Relaxed structures from a DFT study of Mo(NH3)F4 adsorbed on Mo/N-terminated β-Mo2N(001)

They can include metastable forms and reference structures, such as a clean host or a free molecule. Learned potentials proposed many of the starting structures, and made any amorphous part.

A slab (F4H3Mo73N37, net moment 0.9 μB), relaxed in rev-vdW-DF2 with the first 72 atoms held:
117
Lattice="12.0037 0 0 -3.0009 9.0027 0 0 0 27.5" pbc="T T F"
Mo 1.511 1.5 6
Mo 7.512 1.5 6
Mo -1.49 4.501 6
Mo 4.511 4.501 6
Mo 1.51 7.502 6
Mo 7.512 7.502 6
N 0.01 0 6.094
N 6.012 0 6.094
N 3.011 3.001 6.094
N 9.013 3.001 6.094
N 0.01 6.002 6.094
N 6.012 6.002 6.094
Mo 4.511 1.5 6.189
Mo 10.513 1.5 6.189
Mo 1.511 4.501 6.189
Mo 7.512 4.501 6.189
Mo -1.49 7.502 6.189
Mo 4.511 7.502 6.189
Mo 3.011 0 7.997
Mo 9.013 0 7.997
Mo 0.01 3.001 7.997
Mo 6.012 3.001 7.997
Mo 3.011 6.002 7.997
Mo 9.013 6.002 7.997
N 1.511 1.5 8.091
N 7.512 1.5 8.091
N -1.49 4.501 8.091
N 4.511 4.501 8.091
N 1.51 7.502 8.091
N 7.512 7.502 8.091
Mo 0.01 0 8.185
Mo 6.012 0 8.185
Mo 3.011 3.001 8.185
Mo 9.013 3.001 8.185
Mo 0.01 6.002 8.185
Mo 6.012 6.002 8.185
Mo 4.511 1.5 9.993
Mo 10.513 1.5 9.993
Mo 1.511 4.501 9.993
Mo 7.512 4.501 9.993
Mo -1.49 7.502 9.993
Mo 4.511 7.502 9.993
N 3.011 0 10.088
N 9.013 0 10.088
N 0.01 3.001 10.088
N 6.012 3.001 10.088
N 3.011 6.002 10.088
N 9.013 6.002 10.088
Mo 1.511 1.5 10.182
Mo 7.512 1.5 10.182
Mo -1.49 4.501 10.182
Mo 4.511 4.501 10.182
Mo 1.51 7.502 10.182
Mo 7.512 7.502 10.182
Mo 0.01 0 11.99
Mo 6.012 0 11.99
Mo 3.011 3.001 11.99
Mo 9.013 3.001 11.99
Mo 0.01 6.002 11.99
Mo 6.012 6.002 11.99
N 4.511 1.5 12.084
N 10.513 1.5 12.084
N 1.511 4.501 12.084
N 7.512 4.501 12.084
N -1.49 7.502 12.084
N 4.511 7.502 12.084
Mo 3.011 0 12.178
Mo 9.013 0 12.178
Mo 0.01 3.001 12.178
Mo 6.012 3.001 12.178
Mo 3.011 6.002 12.178
Mo 9.013 6.002 12.178
N 9.009 3.004 14.04
N -2.987 9 14.04
N 6.012 0.003 14.054
Mo 1.499 1.484 14.146
Mo 7.524 1.517 14.147
N 3.011 2.998 14.054
Mo 10.504 4.48 14.149
N 0.02 5.986 14.051
N 6.002 6.018 14.051
Mo 7.521 7.524 14.149
Mo 4.504 4.507 14.155
Mo 7.505 4.519 14.25
Mo -1.483 7.484 14.249
Mo 1.518 7.497 14.155
Mo 4.511 1.5 14.259
Mo 10.513 1.5 14.266
Mo 1.545 4.527 14.251
Mo 4.476 7.476 14.251
Mo 3.019 0.006 15.971
Mo 3.049 3.016 16.047
Mo 6.003 2.995 15.971
Mo 0.016 6.043 16.041
Mo 3.011 6.002 15.973
Mo 6.005 5.961 16.041
Mo 9.013 6.002 15.96
Mo 2.972 8.988 16.047
Mo 9.023 0.018 16.056
Mo 11.968 0.035 16.112
Mo -0.001 2.983 16.056
Mo 9.058 2.965 16.112
N 1.573 1.49 16.26
N 7.45 1.511 16.26
N -1.486 4.557 16.269
N 7.508 7.447 16.269
N 4.505 4.511 16.352
N 1.517 7.493 16.352
Mo 10.514 1.5 17.949
F 9.072 0.072 18.188
F 11.952 0.052 18.23
F -0.051 2.932 18.188
F 9.076 2.946 18.229
N 10.522 1.496 20.211
H 11.178 0.787 20.552
H 9.59 1.282 20.575
H 10.812 2.41 20.569

A slab (F4H3Mo73N37), relaxed in rev-vdW-DF2 with the first 72 atoms held:
117
Lattice="12.0037 0 0 -3.0009 9.0027 0 0 0 27.5" pbc="T T F"
Mo 1.511 1.5 6
Mo 7.512 1.5 6
Mo -1.49 4.501 6
Mo 4.511 4.501 6
Mo 1.51 7.502 6
Mo 7.512 7.502 6
N 0.01 0 6.094
N 6.012 0 6.094
N 3.011 3.001 6.094
N 9.013 3.001 6.094
N 0.01 6.002 6.094
N 6.012 6.002 6.094
Mo 4.511 1.5 6.189
Mo 10.513 1.5 6.189
Mo 1.511 4.501 6.189
Mo 7.512 4.501 6.189
Mo -1.49 7.502 6.189
Mo 4.511 7.502 6.189
Mo 3.011 0 7.997
Mo 9.013 0 7.997
Mo 0.01 3.001 7.997
Mo 6.012 3.001 7.997
Mo 3.011 6.002 7.997
Mo 9.013 6.002 7.997
N 1.511 1.5 8.091
N 7.512 1.5 8.091
N -1.49 4.501 8.091
N 4.511 4.501 8.091
N 1.51 7.502 8.091
N 7.512 7.502 8.091
Mo 0.01 0 8.185
Mo 6.012 0 8.185
Mo 3.011 3.001 8.185
Mo 9.013 3.001 8.185
Mo 0.01 6.002 8.185
Mo 6.012 6.002 8.185
Mo 4.511 1.5 9.993
Mo 10.513 1.5 9.993
Mo 1.511 4.501 9.993
Mo 7.512 4.501 9.993
Mo -1.49 7.502 9.993
Mo 4.511 7.502 9.993
N 3.011 0 10.088
N 9.013 0 10.088
N 0.01 3.001 10.088
N 6.012 3.001 10.088
N 3.011 6.002 10.088
N 9.013 6.002 10.088
Mo 1.511 1.5 10.182
Mo 7.512 1.5 10.182
Mo -1.49 4.501 10.182
Mo 4.511 4.501 10.182
Mo 1.51 7.502 10.182
Mo 7.512 7.502 10.182
Mo 0.01 0 11.99
Mo 6.012 0 11.99
Mo 3.011 3.001 11.99
Mo 9.013 3.001 11.99
Mo 0.01 6.002 11.99
Mo 6.012 6.002 11.99
N 4.511 1.5 12.084
N 10.513 1.5 12.084
N 1.511 4.501 12.084
N 7.512 4.501 12.084
N -1.49 7.502 12.084
N 4.511 7.502 12.084
Mo 3.011 0 12.178
Mo 9.013 0 12.178
Mo 0.01 3.001 12.178
Mo 6.012 3.001 12.178
Mo 3.011 6.002 12.178
Mo 9.013 6.002 12.178
Mo 1.51 1.512 13.945
N 0.009 0.014 14.05
N 0.011 6.005 14.049
N 3 2.991 14.085
N 9.016 3.003 14.055
Mo 4.517 4.508 14.056
Mo 10.492 4.524 14.104
N 6.027 6.019 14.054
N 3.013 9.001 14.062
Mo 7.525 1.496 14.166
Mo 1.538 7.463 14.164
Mo 7.524 7.526 14.178
Mo 4.506 1.521 14.267
Mo 10.493 1.479 14.267
Mo 1.522 4.487 14.287
Mo 7.522 4.52 14.256
Mo -1.523 7.49 14.272
Mo 4.501 7.502 14.26
Mo 6.025 3.003 15.94
Mo 0.052 8.978 15.931
Mo 5.991 0.013 16.047
Mo 8.986 0.006 15.976
N 1.463 1.364 16.021
Mo 8.98 2.975 16.046
Mo 0.005 6.002 16.033
Mo 3.034 6.016 15.958
Mo 6.002 5.994 16.044
Mo 9.004 5.992 15.977
Mo 8.873 8.922 16.091
Mo 0.004 3.043 16.162
Mo 2.989 3.088 16.194
N 4.529 4.489 16.205
N 10.46 4.525 16.267
N 1.54 7.458 16.338
N 7.496 1.488 16.353
N 7.426 7.441 16.373
F 2.83 0.34 18.047
Mo 1.51 1.99 17.952
F 0.194 0.312 18.147
F 0.055 3.399 18.312
F 2.944 3.416 18.31
N 1.506 1.946 20.203
H 1.377 0.987 20.537
H 2.382 2.313 20.584
H 0.733 2.521 20.553
